Relaxed structures: P-3m1 TiS2(0001) on Pm-3m BaSnO3(100)

5 cells of TiS2(0001) on 3 of BaSnO3(100), with [1-100] along [011]; the film is strained by +2.5% and −1.3% in the plane and −0.2% along its normal. The learned potential PET-MAD placed the film on the substrate, for up to three pairs of terminations. DFT then relaxed up to 6 Å on each side of the interface, with the rest of the substrate held and the rest of the film rigid, and the same atoms of each slab alone.

The interface (15 Ba, 45 O, 40 S, 15 Sn and 20 Ti atoms), relaxed in r2SCAN+rVV10:
135
Lattice="4.1233 4.1233 0 -8.2465 4.1233 0 0 0 56" pbc="T T F"
Sn -2.063 2.06 7.314
O -0.001 2.059 7.296
Sn 2.06 2.06 7.314
O -6.182 4.122 7.296
O -2.059 4.122 7.296
O 2.064 4.122 7.296
O -4.124 6.182 7.296
Sn -2.063 6.184 7.314
O -0.001 6.182 7.296
O -2.062 2.061 9.34
O 2.062 2.061 9.34
Ba -4.125 4.12 9.287
Ba -0.002 4.12 9.287
O -2.062 6.184 9.34
Ba -4.125 8.243 9.287
O -4.123 2.061 11.396
Sn -2.061 2.06 11.402
O 0.001 2.061 11.396
O -6.183 4.122 11.397
O -2.059 4.122 11.397
O 2.064 4.122 11.397
Sn -6.184 6.183 11.402
O -4.122 6.184 11.396
Sn -2.061 6.183 11.402
Ba 0 0 13.457
O -2.062 2.062 13.457
O 2.062 2.062 13.457
Ba -4.123 4.123 13.457
Ba 0 4.123 13.457
O -2.062 6.185 13.457
O -4.123 2.062 15.518
Sn -2.062 2.062 15.518
O 0 2.062 15.518
Sn 2.062 2.062 15.518
O -6.185 4.123 15.518
O -2.062 4.123 15.518
O 2.062 4.123 15.518
O -4.123 6.185 15.518
Sn -2.062 6.185 15.518
Ba 0 0 17.58
O -2.062 2.062 17.58
O 2.062 2.062 17.58
Ba -4.123 4.123 17.58
Ba 0 4.123 17.58
O -2.062 6.185 17.58
O -4.123 2.062 19.642
Sn -2.062 2.062 19.642
O 0 2.062 19.642
Sn 2.062 2.062 19.642
O -6.185 4.123 19.642
O -2.062 4.123 19.642
O 2.062 4.123 19.642
O -4.123 6.185 19.642
Sn -2.062 6.185 19.642
Ba 0.001 0.001 21.698
O -2.063 2.06 21.698
O 2.065 2.065 21.698
Ba -4.123 4.124 21.698
Ba 0 4.123 21.698
O -2.062 6.185 21.698
O -4.123 2.063 23.744
O 0 2.062 23.736
O -6.184 4.124 23.739
O -2.062 4.124 23.741
Sn -2.063 2.061 23.774
Sn 2.064 2.064 23.775
O 2.062 4.124 23.752
O -4.123 6.186 23.75
Sn -2.062 6.185 23.775
Ba 0.016 0.019 25.761
O 2.046 2.047 25.799
O -2.047 2.075 25.798
Ba -4.13 4.114 25.757
Ba -0.016 4.108 25.756
O -2.055 6.191 25.799
S -0.122 2.173 28.766
S -5.904 3.825 28.77
S -2.583 4.653 28.773
S 0.708 5.489 28.777
S -5.082 7.11 28.783
Ti -1.506 0.792 30.189
Ti -3.981 3.267 30.193
Ti -0.682 4.09 30.194
Ti -6.458 5.737 30.202
Ti -3.156 6.564 30.192
S -2.07 2.705 31.578
S 1.227 3.532 31.578
S -7.843 4.355 31.579
S -4.542 5.179 31.579
S -1.247 6.004 31.578
S -0.169 2.133 34.497
S -5.942 3.782 34.497
S -2.643 4.607 34.497
S 0.656 5.431 34.497
S -5.117 7.081 34.497
Ti -4.025 3.225 35.896
Ti -0.726 4.05 35.896
Ti 2.572 4.875 35.896
Ti -6.499 5.699 35.896
Ti -3.2 6.524 35.896
S -2.111 2.667 37.293
S 1.187 3.491 37.293
S -7.884 4.316 37.293
S -4.585 5.141 37.293
S -1.286 5.965 37.293
S -0.169 2.133 40.206
S -5.942 3.782 40.206
S -2.643 4.607 40.206
S 0.656 5.431 40.206
S -5.117 7.081 40.206
Ti -4.025 3.225 41.605
Ti -0.726 4.05 41.605
Ti 2.572 4.875 41.605
Ti -6.499 5.699 41.605
Ti -3.2 6.524 41.605
S -2.111 2.667 43.002
S 1.187 3.491 43.002
S -7.884 4.316 43.002
S -4.585 5.141 43.002
S -1.286 5.965 43.002
S -0.212 2.094 45.906
S -5.985 3.743 45.906
S -2.686 4.568 45.906
S 0.612 5.392 45.906
S -5.16 7.042 45.906
Ti -4.072 3.178 47.302
Ti -0.773 4.003 47.302
Ti 2.525 4.827 47.302
Ti -6.546 5.652 47.302
Ti -3.247 6.477 47.302
S -2.158 2.624 48.703
S 1.14 3.449 48.703
S -7.931 4.274 48.703
S -4.632 5.098 48.703
S -1.333 5.923 48.703

The strained slab of P-3m1 TiS2(0001) alone (40 S and 20 Ti atoms), relaxed in r2SCAN+rVV10:
60
Lattice="4.1233 4.1233 0 -8.2465 4.1233 0 0 0 33.6" pbc="T T F"
S -0.124 2.172 6.846
S -5.898 3.823 6.848
S -2.6 4.648 6.846
S 0.701 5.472 6.846
S -5.072 7.122 6.848
Ti -3.98 3.252 8.245
Ti -0.684 4.076 8.239
Ti -6.449 5.732 8.249
Ti -1.505 0.779 8.252
Ti -3.152 6.556 8.253
S -2.068 2.705 9.642
S 1.23 3.529 9.643
S -7.84 4.354 9.646
S -4.542 5.178 9.645
S -1.242 6.002 9.643
S -0.163 2.133 12.548
S -5.936 3.783 12.548
S -2.637 4.607 12.548
S 0.661 5.432 12.548
S -5.111 7.081 12.548
Ti -4.019 3.226 13.947
Ti -0.721 4.05 13.947
Ti 2.578 4.875 13.947
Ti -6.493 5.7 13.947
Ti -3.195 6.524 13.947
S -2.105 2.667 15.344
S 1.193 3.492 15.344
S -7.878 4.317 15.344
S -4.579 5.141 15.344
S -1.281 5.966 15.344
S -0.163 2.133 18.257
S -5.936 3.783 18.257
S -2.637 4.607 18.257
S 0.661 5.432 18.257
S -5.111 7.081 18.257
Ti -4.019 3.226 19.656
Ti -0.721 4.05 19.656
Ti 2.578 4.875 19.656
Ti -6.493 5.7 19.656
Ti -3.195 6.524 19.656
S -2.105 2.667 21.054
S 1.193 3.492 21.054
S -7.878 4.317 21.054
S -4.579 5.141 21.054
S -1.281 5.966 21.054
S -0.207 2.094 23.958
S -5.979 3.744 23.958
S -2.681 4.568 23.958
S 0.618 5.393 23.958
S -5.155 7.042 23.958
Ti -4.066 3.178 25.353
Ti -0.768 4.003 25.353
Ti 2.531 4.828 25.353
Ti -6.54 5.652 25.353
Ti -3.242 6.477 25.353
S -2.152 2.625 26.754
S 1.146 3.449 26.754
S -7.925 4.274 26.754
S -4.626 5.099 26.754
S -1.328 5.923 26.754

The interface (15 Ba, 45 O, 40 S, 15 Sn and 20 Ti atoms), relaxed in r2SCAN+rVV10:
135
Lattice="4.1233 4.1233 0 -8.2465 4.1233 0 0 0 56" pbc="T T F"
O -2.065 2.06 7.414
O 2.059 2.06 7.414
O -2.065 6.183 7.414
Ba -8.245 4.122 7.538
Ba -4.122 4.122 7.538
Ba 0.001 4.122 7.538
Sn -2.063 2.059 9.453
O 0 2.06 9.474
Sn 2.06 2.059 9.453
O -6.184 4.122 9.475
O -2.061 4.122 9.475
O 2.062 4.122 9.475
O -4.123 6.183 9.474
Sn -2.063 6.183 9.453
O 0 6.183 9.474
O -2.063 2.062 11.524
O 2.061 2.062 11.524
O -2.063 6.185 11.524
Ba -4.126 4.12 11.553
Ba -0.002 4.12 11.553
Ba 4.121 4.12 11.553
O -4.123 2.062 13.587
Sn -2.062 2.062 13.587
O 0 2.062 13.587
Sn 2.062 2.062 13.587
O -6.185 4.123 13.587
O -2.062 4.123 13.587
O 2.062 4.123 13.587
O -4.123 6.185 13.587
Sn -2.062 6.185 13.587
Ba 0 0 15.649
O -2.062 2.062 15.649
O 2.062 2.062 15.649
Ba -4.123 4.123 15.649
Ba 0 4.123 15.649
O -2.062 6.185 15.649
O -4.123 2.062 17.71
Sn -2.062 2.062 17.71
O 0 2.062 17.71
Sn 2.062 2.062 17.71
O -6.185 4.123 17.71
O -2.062 4.123 17.71
O 2.062 4.123 17.71
O -4.123 6.185 17.71
Sn -2.062 6.185 17.71
Ba 0 0 19.772
O -2.062 2.062 19.772
O 2.062 2.062 19.772
Ba -4.123 4.123 19.772
Ba 0 4.123 19.772
O -2.062 6.185 19.772
O -4.121 2.061 21.828
Sn -2.06 2.063 21.822
O 0 2.063 21.82
Sn 2.06 2.064 21.829
O -6.183 4.123 21.838
O -2.06 4.123 21.821
O 2.061 4.125 21.827
O -4.123 6.186 21.837
Sn -2.059 6.183 21.829
O -2.051 2.069 23.88
O 2.037 2.08 23.889
Ba -4.126 4.127 23.919
Ba 0.002 4.125 23.922
O -2.046 6.161 23.888
Ba -4.119 8.243 23.92
Sn -2.06 2.063 25.895
O -0.001 2.065 25.945
O -6.178 4.122 25.86
O -2.057 4.122 25.94
O 2.057 4.128 25.924
Sn -6.177 6.178 25.922
O -4.125 6.192 25.861
Sn -2.067 6.191 25.922
O 0.005 6.181 25.917
S -0.836 0.784 28.7
S -3.288 3.236 28.7
S 0 4.073 28.694
S -5.801 5.75 28.674
S -2.449 6.52 28.673
Ti -1.371 2.702 30.101
Ti 1.893 3.545 30.115
Ti -7.204 4.356 30.076
Ti -3.846 5.119 30.075
Ti -0.529 5.964 30.113
S 0.537 2.124 31.499
S -5.262 3.788 31.451
S -1.953 4.614 31.496
S 1.358 5.434 31.516
S -4.41 7.06 31.453
S -0.869 0.734 34.404
S -3.343 3.208 34.404
S -0.044 4.033 34.404
S -5.817 5.682 34.404
S -2.518 6.507 34.404
Ti -1.426 2.651 35.803
Ti 1.872 3.476 35.803
Ti -7.199 4.301 35.803
Ti -3.9 5.125 35.803
Ti -0.602 5.95 35.803
S 0.487 2.093 37.2
S -5.285 3.742 37.2
S -1.987 4.567 37.2
S 1.312 5.392 37.2
S -4.46 7.041 37.2
S -0.869 0.734 40.113
S -3.343 3.208 40.113
S -0.044 4.033 40.113
S -5.817 5.682 40.113
S -2.518 6.507 40.113
Ti -1.426 2.651 41.512
Ti 1.872 3.476 41.512
Ti -7.199 4.301 41.512
Ti -3.9 5.125 41.512
Ti -0.602 5.95 41.512
S 0.487 2.093 42.91
S -5.285 3.742 42.91
S -1.987 4.567 42.91
S 1.312 5.392 42.91
S -4.46 7.041 42.91
S -0.912 0.695 45.813
S -3.386 3.169 45.813
S -0.088 3.994 45.813
S -5.86 5.643 45.813
S -2.562 6.468 45.813
Ti -1.473 2.604 47.209
Ti 1.825 3.429 47.209
Ti -7.246 4.253 47.209
Ti -3.947 5.078 47.209
Ti -0.649 5.903 47.209
S 0.441 2.051 48.61
S -5.332 3.7 48.61
S -2.034 4.524 48.61
S 1.265 5.349 48.61
S -4.507 6.998 48.61
